Relaxed structures from a DFT study of one Ru atom on free-standing pristine monolayer 1T-PtSe2

They can include metastable forms and reference structures, such as a clean host or a free molecule. Learned potentials proposed many of the starting structures, and made any amorphous part.

A slab (Pt16RuSe32), relaxed in r2SCAN+rVV10:
49
Lattice="14.737 0 0 -7.3685 12.7626 0 0 0 17" pbc="T T F"
Se 0.969 2.689 6.522
Se 4.617 2.659 6.549
Se 8.274 2.659 6.55
Se 11.922 2.689 6.522
Se 2.767 5.862 6.55
Se 6.446 5.851 6.545
Se 10.124 5.862 6.55
Se 4.596 9.03 6.55
Se 8.295 9.029 6.549
Se 6.445 12.174 6.522
Se -0.923 5.834 6.583
Se -2.762 9.043 6.577
Se 0.915 9.043 6.577
Se -4.622 12.24 6.582
Se -0.923 12.228 6.577
Se 2.775 12.24 6.583
Pt 13.814 1.596 7.728
Pt 2.767 1.622 7.892
Pt 6.445 1.598 7.892
Pt 10.123 1.621 7.892
Pt 0.943 4.78 7.893
Pt 4.602 4.786 7.871
Pt 8.288 4.787 7.871
Pt 11.947 4.78 7.892
Pt -0.923 7.973 7.904
Pt 2.762 7.977 7.891
Pt 6.445 7.979 7.871
Pt 10.128 7.977 7.891
Pt -2.77 11.171 7.904
Pt 0.923 11.171 7.904
Pt 4.621 11.151 7.893
Pt 8.269 11.15 7.892
Se 4.601 0.542 9.225
Se 8.289 0.542 9.225
Se 2.772 3.73 9.225
Se 6.445 3.733 9.202
Se 10.118 3.73 9.225
Se -2.772 6.908 9.225
Se 0.926 6.909 9.225
Se 4.611 6.909 9.202
Se 8.28 6.91 9.202
Se -4.616 10.102 9.224
Se -0.923 10.105 9.226
Se 2.769 10.101 9.225
Se 6.445 10.092 9.226
Se 0.898 0.545 9.266
Se 11.995 0.546 9.264
Se -0.923 3.695 9.263
Ru -0.922 1.594 10.478

A slab (Pt16RuSe32, net moment 2 μB), relaxed in r2SCAN+rVV10:
49
Lattice="14.737 0 0 -7.3685 12.7626 0 0 0 17" pbc="T T F"
Se 4.647 2.684 6.386
Se 8.243 2.685 6.386
Se 6.446 5.801 6.385
Se -0.923 5.852 6.446
Se 2.754 5.855 6.435
Se 10.137 5.856 6.435
Se -2.765 9.041 6.447
Se 0.918 9.041 6.447
Se -0.923 12.223 6.436
Se 0.908 2.652 6.458
Se 11.984 2.651 6.459
Se 4.604 9.057 6.46
Se 8.286 9.059 6.462
Se -4.624 12.224 6.463
Se 2.777 12.225 6.462
Se 6.446 12.231 6.473
Pt 6.446 1.602 7.739
Pt 4.608 4.784 7.737
Pt 8.283 4.784 7.738
Pt -0.923 1.601 7.802
Pt 2.783 1.609 7.753
Pt 10.108 1.609 7.753
Pt 0.92 4.788 7.771
Pt 11.971 4.788 7.771
Pt -0.923 7.978 7.774
Pt 2.761 7.976 7.771
Pt 6.445 7.952 7.751
Pt 10.13 7.977 7.772
Pt -6.449 11.167 7.808
Pt -2.764 11.169 7.773
Pt 0.918 11.169 7.772
Pt 4.602 11.166 7.806
Se 4.613 0.547 9.08
Se 8.278 0.546 9.08
Se -0.923 3.736 9.11
Se 2.778 3.726 9.078
Se 6.445 3.724 9.067
Se 10.113 3.725 9.079
Se -2.768 6.913 9.098
Se 0.921 6.913 9.098
Se 4.61 6.898 9.078
Se 8.28 6.898 9.079
Se -4.597 10.099 9.113
Se -0.923 10.108 9.098
Se 2.751 10.098 9.112
Se 0.867 0.508 9.192
Se 12.026 0.505 9.192
Se 6.443 10.156 9.193
Ru 6.448 12.227 10.615

A slab (Pt16RuSe32), relaxed in r2SCAN+rVV10:
49
Lattice="14.737 0 0 -7.3685 12.7626 0 0 0 17" pbc="T T F"
Se 0.832 2.666 6.522
Se 4.614 2.667 6.522
Se 10.093 5.829 6.548
Se -4.646 12.154 6.522
Se 8.264 2.638 6.552
Se 11.92 2.638 6.551
Se -0.967 5.84 6.552
Se 2.724 5.813 6.583
Se 6.416 5.842 6.551
Se -2.796 9.008 6.552
Se 0.885 9.021 6.579
Se 4.562 9.022 6.579
Se 8.243 9.007 6.551
Se -0.975 12.218 6.583
Se 2.724 12.206 6.579
Se 6.421 12.218 6.583
Pt 2.723 1.575 7.729
Pt 6.414 1.6 7.892
Pt 10.092 1.576 7.893
Pt 13.77 1.599 7.893
Pt 0.857 4.758 7.893
Pt 4.591 4.758 7.892
Pt 8.25 4.765 7.873
Pt 11.935 4.764 7.874
Pt -0.962 7.955 7.893
Pt 2.724 7.951 7.905
Pt 6.409 7.955 7.893
Pt 10.092 7.957 7.874
Pt -2.821 11.13 7.893
Pt 0.877 11.149 7.905
Pt 4.57 11.149 7.906
Pt 8.268 11.129 7.893
Se 8.248 0.52 9.226
Se 11.936 0.52 9.226
Se -0.971 3.707 9.226
Se 6.419 3.708 9.226
Se 10.092 3.711 9.205
Se -2.81 6.888 9.205
Se 0.875 6.886 9.226
Se 4.573 6.886 9.226
Se 8.258 6.888 9.205
Se -4.645 10.071 9.226
Se -0.97 10.081 9.226
Se 2.723 10.083 9.228
Se 6.417 10.08 9.226
Se 0.903 0.523 9.266
Se 4.544 0.524 9.264
Se 2.724 3.676 9.265
Ru 2.723 1.575 10.478

A slab (Pt16RuSe32, net moment 2 μB), relaxed in r2SCAN+rVV10:
49
Lattice="14.737 0 0 -7.3685 12.7626 0 0 0 17" pbc="T T F"
Pt -6.045 10.819 6.64
Se 8.174 8.527 6.75
Se -4.372 12.532 6.924
Se -2.816 9.076 7.11
Se 8.295 2.64 7.239
Se 6.382 5.743 7.211
Se -0.929 5.841 7.243
Se 10.141 5.792 7.194
Se 4.571 9.033 7.187
Se 0.897 9.051 7.211
Se 2.769 12.224 7.223
Se 6.583 12.164 7.206
Se -0.905 12.261 7.196
Se 12.055 2.595 7.309
Se 4.568 2.7 7.298
Se 2.74 5.847 7.296
Se 0.898 2.659 7.353
Pt 6.428 7.965 8.447
Pt 10.047 8.005 8.396
Pt -2.821 11.21 8.439
Pt 8.28 4.771 8.542
Pt -0.977 8.007 8.501
Pt 4.636 11.14 8.522
Pt 0.906 11.177 8.541
Pt 6.434 1.6 8.569
Pt 10.149 1.571 8.575
Pt 0.893 4.81 8.626
Pt 4.582 4.81 8.642
Pt 11.965 4.774 8.567
Pt 2.735 8 8.56
Pt -0.867 1.549 8.724
Pt 2.725 1.606 8.661
Ru -6.566 11.735 9.007
Se -4.733 10.193 9.708
Se 8.265 6.943 9.781
Se -2.854 6.986 9.81
Se -1.014 10.133 9.81
Se 6.542 10.162 9.804
Se 4.602 0.5 9.88
Se 8.283 0.533 9.871
Se 11.975 0.461 9.923
Se 6.454 3.728 9.913
Se 10.121 3.717 9.887
Se 0.857 6.974 9.888
Se 4.61 7 9.905
Se 2.759 10.126 9.867
Se -0.96 3.775 9.967
Se 2.736 3.752 9.987
Se 0.959 0.842 10.36

A slab (Pt16RuSe32), relaxed in r2SCAN+rVV10:
49
Lattice="14.737 0 0 -7.3685 12.7626 0 0 0 17" pbc="T T F"
Se 8.287 8.69 6.652
Se 6.381 5.594 6.809
Se 10.195 5.594 6.809
Se 8.288 2.481 6.978
Se 4.523 2.583 7.122
Se 12.053 2.582 7.122
Se -0.908 5.908 7.083
Se 2.747 5.908 7.083
Se 0.919 9.086 7.126
Se -2.813 9.157 7.128
Se 4.651 9.157 7.129
Se 0.919 2.726 7.243
Se -0.964 12.171 7.151
Se 2.802 12.171 7.151
Se -4.692 12.304 7.315
Se 6.529 12.303 7.315
Pt 6.472 7.77 8.074
Pt 10.103 7.77 8.074
Pt 8.288 4.684 8.171
Pt -2.762 4.787 8.348
Pt 4.602 4.787 8.348
Pt 6.434 1.569 8.403
Pt 10.142 1.569 8.403
Pt -0.955 8.039 8.412
Pt 2.793 8.039 8.413
Pt 0.919 4.896 8.471
Pt 0.919 11.169 8.481
Pt -0.881 1.701 8.648
Pt 2.72 1.702 8.648
Pt -2.839 11.222 8.577
Pt 4.677 11.222 8.577
Pt 8.287 9.447 9.033
Ru -6.452 12.055 9.056
Se 8.288 6.836 9.51
Se 6.478 3.739 9.632
Se 10.098 3.739 9.632
Se -2.87 6.952 9.616
Se 4.708 6.951 9.617
Se 8.288 0.56 9.748
Se -0.962 3.906 9.823
Se 2.801 3.907 9.823
Se 0.919 7.02 9.753
Se -0.948 10.118 9.809
Se 2.785 10.118 9.809
Se 4.639 0.627 9.872
Se 11.937 0.627 9.872
Se -4.696 10.687 10.194
Se 6.532 10.685 10.195
Se 0.92 1.223 10.348

A slab (Pt16RuSe32), relaxed in r2SCAN+rVV10:
49
Lattice="14.737 0 0 -7.3685 12.7626 0 0 0 17" pbc="T T F"
Se -4.325 12.345 6.639
Se 4.623 2.71 7.033
Se -0.918 12.261 7.013
Se 0.852 2.614 7.078
Se 8.302 2.736 7.113
Se 11.982 2.666 7.135
Se -0.932 5.848 7.131
Se 2.744 5.848 7.114
Se -2.801 9.019 7.122
Se 0.921 9.029 7.088
Se 2.833 12.262 7.097
Se 10.102 5.936 7.191
Se 6.457 5.956 7.191
Se 4.61 9.068 7.221
Se 6.537 12.17 7.198
Se 8.295 9.188 7.296
Ru -6.023 11.547 7.993
Pt 2.741 1.517 8.276
Pt -2.782 11.197 8.34
Pt 6.445 1.623 8.375
Pt 10.13 1.623 8.442
Pt 0.9 4.75 8.426
Pt 4.582 4.779 8.433
Pt -0.932 7.982 8.433
Pt 0.922 11.191 8.359
Pt 13.799 1.547 8.48
Pt 8.279 4.841 8.5
Pt 11.966 4.796 8.461
Pt 2.736 7.969 8.459
Pt -4.606 8.04 8.562
Pt 6.421 8.056 8.606
Pt 4.577 11.17 8.556
Se 4.584 0.544 9.647
Se 8.266 0.542 9.706
Se 2.74 3.612 9.691
Se -0.912 10.149 9.703
Se 0.923 0.372 9.795
Se 11.942 0.55 9.815
Se -0.933 3.706 9.778
Se 6.427 3.717 9.758
Se 10.12 3.74 9.791
Se -2.738 6.906 9.805
Se 0.899 6.891 9.762
Se 4.551 6.867 9.807
Se 2.628 10.098 9.791
Se 8.285 6.968 9.891
Se -4.236 10.045 10.077
Se 5.937 9.939 10.252
Pt 8.179 10.638 10.361

A slab (Pt16RuSe32), relaxed in r2SCAN+rVV10:
49
Lattice="14.737 0 0 -7.3685 12.7626 0 0 0 17" pbc="T T F"
Se 11.804 2.757 6.545
Se 8.248 2.681 6.692
Se 6.411 5.871 6.742
Se 10.092 5.875 6.692
Se 0.946 2.63 6.797
Se 4.566 2.665 6.758
Se -0.911 5.834 6.754
Se 2.743 5.85 6.776
Se -2.76 9.044 6.757
Se 0.92 9.041 6.768
Se 4.595 9.057 6.776
Se 8.265 9.071 6.758
Se -4.607 12.232 6.823
Se -0.923 12.226 6.757
Se 2.782 12.23 6.754
Se 6.485 12.224 6.797
Pt 13.65 1.692 7.871
Pt 10.101 1.633 8.017
Pt 8.261 4.802 8.029
Pt 11.925 4.794 8.017
Pt 6.443 1.604 8.057
Pt 0.926 4.768 8.11
Pt 4.589 4.791 8.085
Pt -0.921 7.968 8.084
Pt 2.756 7.98 8.098
Pt 6.435 7.989 8.086
Pt 10.122 7.976 8.057
Pt -2.75 11.159 8.107
Pt 0.929 11.172 8.084
Pt 4.623 11.172 8.11
Pt 2.769 1.58 8.16
Pt -6.431 11.169 8.159
Se 4.667 0.525 9.441
Se 8.296 0.554 9.385
Se 12.021 0.581 9.393
Se -0.941 3.657 9.392
Se 6.446 3.73 9.384
Se 10.104 3.739 9.35
Se -2.779 6.896 9.385
Se 0.913 6.911 9.424
Se 4.602 6.915 9.42
Se 8.282 6.91 9.384
Se -4.569 10.054 9.441
Se -0.903 10.094 9.416
Se 2.761 10.112 9.424
Se 2.759 3.722 9.45
Se 6.446 10.107 9.45
Se 1.277 0.326 9.771
Ru -0.653 1.439 10.455

A slab (Pt16RuSe32, net moment 2 μB), relaxed in r2SCAN+rVV10:
49
Lattice="14.737 0 0 -7.3685 12.7626 0 0 0 17" pbc="T T F"
Se 1.26 2.907 6.947
Se 6.406 11.821 6.947
Se -4.848 12.376 7.038
Se 4.791 2.721 7.137
Se 2.839 5.869 7.13
Se 8.333 8.856 7.137
Se 4.63 8.972 7.13
Se 6.536 5.802 7.213
Se 0.901 9.056 7.199
Se 8.358 2.644 7.312
Se 10.182 5.803 7.311
Se -0.946 5.9 7.262
Se -2.81 9.093 7.255
Se 2.71 12.233 7.263
Se -0.987 12.251 7.256
Ru 0.466 0.8 7.674
Se 12.153 2.558 7.682
Pt 2.88 1.729 8.48
Pt 4.652 4.793 8.515
Pt 0.98 4.873 8.482
Pt 6.47 7.939 8.515
Pt 2.767 7.98 8.503
Pt 8.237 11.006 8.48
Pt 4.563 11.08 8.483
Pt 6.466 1.601 8.592
Pt 8.336 4.763 8.62
Pt -4.597 7.962 8.592
Pt -0.94 8.029 8.569
Pt -2.845 11.218 8.605
Pt 0.868 11.163 8.57
Pt 10.126 1.523 8.71
Pt -2.7 4.832 8.709
Pt 13.545 1.754 9.562
Se 2.802 3.807 9.841
Se 4.602 6.92 9.837
Se 6.398 10.035 9.84
Se 4.565 0.594 9.894
Se 6.455 3.728 9.908
Se 8.292 6.91 9.907
Se 0.934 6.972 9.867
Se -4.677 10.112 9.894
Se 2.723 10.07 9.868
Se -1.003 10.154 9.867
Se 0.927 0.531 9.978
Se 8.229 0.483 9.962
Se 10.165 3.707 10.012
Se -2.747 6.994 9.961
Se 11.791 0.21 10.053
Se -0.73 4.045 10.052

A slab (Pt16RuSe32, net moment 2 μB), relaxed in r2SCAN+rVV10:
49
Lattice="14.737 0 0 -7.3685 12.7626 0 0 0 17" pbc="T T F"
Se 8.092 8.72 6.945
Se -4.431 12.556 6.945
Se 10.109 5.771 7.038
Se -2.805 9.06 6.988
Se 6.433 12.234 7.021
Se -0.869 12.283 7.036
Se 8.363 2.612 7.132
Se 4.636 2.696 7.131
Se 12.038 2.654 7.108
Se 6.427 5.794 7.13
Se -0.93 5.856 7.092
Se 0.907 9.038 7.09
Se 2.796 12.173 7.104
Se 0.962 2.731 7.163
Se 2.759 5.847 7.162
Se 4.561 8.96 7.157
Pt -6.185 11.011 7.438
Pt 10.061 7.934 8.29
Pt -2.766 11.243 8.289
Pt 10.204 1.549 8.393
Pt 6.491 1.603 8.428
Pt 8.301 4.737 8.429
Pt 11.959 4.804 8.408
Pt -0.974 8.003 8.378
Pt 0.894 11.165 8.405
Pt 2.797 1.685 8.518
Pt -0.876 1.76 8.524
Pt 0.892 4.828 8.486
Pt 4.595 4.787 8.495
Pt 6.383 7.894 8.514
Pt 2.71 7.974 8.483
Pt 4.483 11.039 8.515
Se -4.792 10.207 9.319
Ru 6.895 11.967 9.325
Se 4.652 0.532 9.737
Se 8.347 0.515 9.741
Se 10.171 3.673 9.743
Se 8.308 6.866 9.736
Se -2.821 6.964 9.687
Se -0.996 10.122 9.686
Se 6.46 3.71 9.8
Se 0.826 6.965 9.785
Se 2.732 3.795 9.869
Se -0.971 3.914 9.865
Se 4.523 6.897 9.867
Se 2.571 10.047 9.86
Se 12.211 0.389 9.963
Se 0.957 0.943 10.055
Se 6.104 9.86 10.052

A slab (Pt16RuSe32), relaxed in r2SCAN+rVV10:
49
Lattice="14.737 0 0 -7.3685 12.7626 0 0 0 17" pbc="T T F"
Se 8.287 8.842 6.546
Se 8.287 2.616 6.743
Se 6.443 5.802 6.694
Se 10.131 5.801 6.694
Se 4.588 2.621 6.76
Se 11.986 2.621 6.76
Se 0.919 2.656 6.825
Se -0.918 5.849 6.76
Se 2.755 5.85 6.76
Se 0.919 9.039 6.77
Se -2.774 9.056 6.756
Se 4.611 9.056 6.756
Se -0.932 12.212 6.778
Se 2.77 12.212 6.778
Se -4.617 12.269 6.795
Se 6.454 12.269 6.795
Pt 8.287 10.976 7.866
Pt 8.287 4.752 8.031
Pt 6.462 7.929 8.019
Pt 10.112 7.929 8.019
Pt 6.441 1.577 8.087
Pt 10.133 1.577 8.086
Pt 0.919 4.801 8.109
Pt 4.609 4.777 8.059
Pt 11.966 4.777 8.059
Pt -0.931 7.98 8.085
Pt 2.769 7.98 8.086
Pt -2.778 11.18 8.111
Pt 0.919 11.159 8.099
Pt 4.615 11.18 8.111
Pt -0.914 1.608 8.161
Pt 2.751 1.608 8.161
Se 8.287 0.527 9.421
Se 6.451 3.717 9.386
Se 10.123 3.716 9.385
Se -0.949 3.779 9.443
Se 2.786 3.779 9.443
Se -2.788 6.907 9.387
Se 0.919 6.933 9.418
Se 4.625 6.907 9.387
Se 8.287 6.88 9.351
Se -4.677 10.122 9.389
Se -0.93 10.097 9.426
Se 2.767 10.097 9.427
Se 6.515 10.121 9.389
Se 4.601 0.528 9.451
Se 11.973 0.528 9.451
Se 0.919 0.942 9.772
Ru -6.45 11.474 10.454

A slab (Pt16RuSe32), relaxed in r2SCAN+rVV10:
49
Lattice="14.737 0 0 -7.3685 12.7626 0 0 0 17" pbc="T T F"
Ru 8.024 11.323 6.546
Se 6.094 12.437 7.229
Se 0.925 2.656 7.549
Se 4.611 9.041 7.549
Se 4.61 2.651 7.573
Se 8.275 2.67 7.582
Se 11.94 2.709 7.557
Se 2.769 5.848 7.579
Se -0.911 5.853 7.615
Se 6.459 5.853 7.573
Se 10.15 5.867 7.613
Se -2.732 9.024 7.649
Se 0.925 9.033 7.615
Se 8.311 9.108 7.609
Se -4.652 12.181 7.609
Se -0.925 12.209 7.614
Se 2.704 12.238 7.557
Pt 13.802 1.594 8.84
Pt 4.601 11.183 8.84
Pt 2.748 1.592 8.889
Pt 6.442 1.591 8.915
Pt 10.121 1.604 8.891
Pt -2.751 4.788 8.941
Pt 0.936 4.775 8.913
Pt 4.615 4.783 8.9
Pt 8.292 4.796 8.914
Pt 2.783 7.972 8.913
Pt 6.445 7.995 8.889
Pt 0.928 11.159 8.941
Pt -4.554 7.969 8.981
Pt -0.89 7.961 8.97
Pt -2.729 11.13 8.981
Pt -6.279 11.072 9.132
Se 0.886 0.542 10.204
Se 4.589 0.534 10.244
Se 8.294 0.538 10.241
Se 11.978 0.531 10.176
Se -0.894 3.692 10.24
Se 2.777 3.706 10.222
Se 6.451 3.723 10.23
Se 10.131 3.719 10.241
Se 4.628 6.912 10.222
Se 8.282 6.929 10.244
Se 2.805 10.098 10.24
Se 6.423 10.132 10.204
Se -2.721 6.888 10.306
Se 0.961 6.893 10.257
Se -0.877 10.082 10.306
Se -4.432 10.006 10.454

A slab (Pt16RuSe32, net moment 2 μB), relaxed in r2SCAN+rVV10:
49
Lattice="14.737 0 0 -7.3685 12.7626 0 0 0 17" pbc="T T F"
Pt 13.308 1.422 6.64
Se 11.581 3.015 6.747
Se 6.587 11.878 6.924
Se 2.814 12.258 7.108
Se 0.788 2.573 7.205
Se 8.228 2.679 7.192
Se 2.749 5.847 7.222
Se -0.916 5.882 7.185
Se 6.422 5.854 7.238
Se 10.065 5.96 7.209
Se 4.618 9.01 7.195
Se 0.936 9.054 7.209
Se -0.931 12.242 7.241
Se 4.503 2.62 7.308
Se -2.76 9.061 7.294
Se 8.338 9.051 7.297
Se -4.6 12.251 7.353
Pt 10.193 1.654 8.394
Pt -2.769 4.808 8.444
Pt 4.665 11.196 8.438
Pt 0.875 4.772 8.52
Pt 8.275 4.801 8.54
Pt 2.774 7.984 8.539
Pt 0.969 11.2 8.5
Pt 6.435 1.608 8.566
Pt 4.569 4.782 8.574
Pt -4.578 7.984 8.641
Pt -0.892 7.988 8.559
Pt 6.453 7.985 8.568
Pt -2.735 11.179 8.625
Pt 2.69 1.571 8.724
Pt -6.425 11.194 8.66
Ru -0.375 1.413 9.008
Se 12.11 0.598 9.704
Se 8.392 0.573 9.809
Se -0.924 3.611 9.802
Se 10.164 3.729 9.778
Se 2.829 10.169 9.809
Se 6.442 3.734 9.886
Se 2.695 3.756 9.922
Se -2.696 6.864 9.903
Se 0.937 6.905 9.865
Se 4.604 6.917 9.869
Se 8.285 6.903 9.911
Se -0.842 10.128 9.886
Se 6.416 10.122 9.878
Se 4.664 0.538 9.967
Se -4.572 10.112 9.986
Se 1.166 0.343 10.36

A slab (Pt16RuSe32, net moment 2 μB), relaxed in r2SCAN+rVV10:
49
Lattice="14.737 0 0 -7.3685 12.7626 0 0 0 17" pbc="T T F"
Se 11.626 2.912 6.578
Se 7.933 2.844 6.95
Se 2.806 12.195 6.987
Se -0.853 5.862 7.123
Se 10.088 5.944 7.095
Se 6.602 12.076 7.095
Se 2.769 5.889 7.216
Se 6.369 5.92 7.164
Se 0.955 9.048 7.175
Se 4.614 9.023 7.193
Se -2.736 9.065 7.203
Se -0.924 12.246 7.167
Se 0.941 2.64 7.292
Se 4.468 2.677 7.257
Se 8.319 9.102 7.274
Se -4.593 12.259 7.355
Pt 12.387 1 7.78
Pt 9.904 1.731 7.965
Pt 11.988 4.736 8.291
Pt 8.243 4.843 8.412
Pt 0.98 11.202 8.444
Pt 6.4 1.635 8.475
Pt 0.93 4.809 8.527
Pt -4.562 7.972 8.534
Pt -0.888 7.972 8.488
Pt 2.778 8.007 8.539
Pt 6.46 8.015 8.55
Pt 4.711 11.112 8.495
Pt 4.579 4.823 8.553
Pt -2.707 11.171 8.568
Pt 2.731 1.599 8.723
Pt -6.363 11.206 8.746
Ru -0.132 1.398 9.041
Se 10.123 3.659 9.528
Se 8.399 0.643 9.614
Se -0.896 3.625 9.753
Se 6.46 3.759 9.811
Se -2.707 6.816 9.78
Se 0.924 6.933 9.85
Se 8.322 6.912 9.842
Se -0.844 10.108 9.828
Se 2.808 10.184 9.812
Se 4.699 0.529 9.925
Se 2.751 3.797 9.947
Se 4.624 6.948 9.868
Se -4.481 10.031 9.944
Se 6.481 10.1 9.947
Se 12.597 0.383 10.13
Se 1.363 0.324 10.422

A slab (Pt16RuSe32, net moment 2 μB), relaxed in r2SCAN+rVV10:
49
Lattice="14.737 0 0 -7.3685 12.7626 0 0 0 17" pbc="T T F"
Se 10.131 5.918 6.753
Se 4.623 2.606 6.911
Se 8.341 2.61 6.895
Se 2.755 5.829 6.914
Se 6.532 5.838 6.859
Se -2.705 9.002 6.912
Se 4.627 9.03 6.911
Se 8.29 9.071 6.869
Se -0.893 12.189 6.93
Se 0.925 8.959 6.954
Se -4.593 12.22 6.975
Se 2.795 12.183 6.962
Se 0.877 2.617 7.134
Se 12.022 2.551 7.069
Se -0.917 5.683 7.12
Se 6.475 12.389 7.116
Pt 8.378 4.798 8.147
Pt 6.482 1.561 8.238
Pt 4.684 4.767 8.18
Pt 11.781 4.802 8.175
Pt -4.595 7.979 8.177
Pt 6.478 7.964 8.204
Pt 10.118 1.502 8.319
Pt 2.797 1.552 8.329
Pt -0.906 7.89 8.291
Pt 2.792 7.945 8.262
Pt -2.729 11.128 8.257
Pt 0.935 11.101 8.26
Pt 4.631 11.145 8.304
Pt -6.429 11.162 8.295
Pt 1.026 4.745 8.421
Ru -0.98 1.702 8.675
Se 6.541 3.729 9.499
Se 4.663 6.877 9.539
Se 8.334 6.897 9.503
Se 8.263 0.449 9.597
Se 4.672 0.485 9.594
Se 2.973 3.713 9.607
Se -2.825 6.875 9.579
Se -0.905 10.036 9.582
Se -4.577 10.056 9.569
Se 2.788 10.054 9.592
Se 6.474 10.053 9.588
Se 1.008 0.425 9.717
Se 11.891 0.432 9.739
Se 0.967 6.912 9.662
Se 10.025 3.527 9.788
Se 0.01 3.298 10.206
Pt 12.448 3.515 10.247
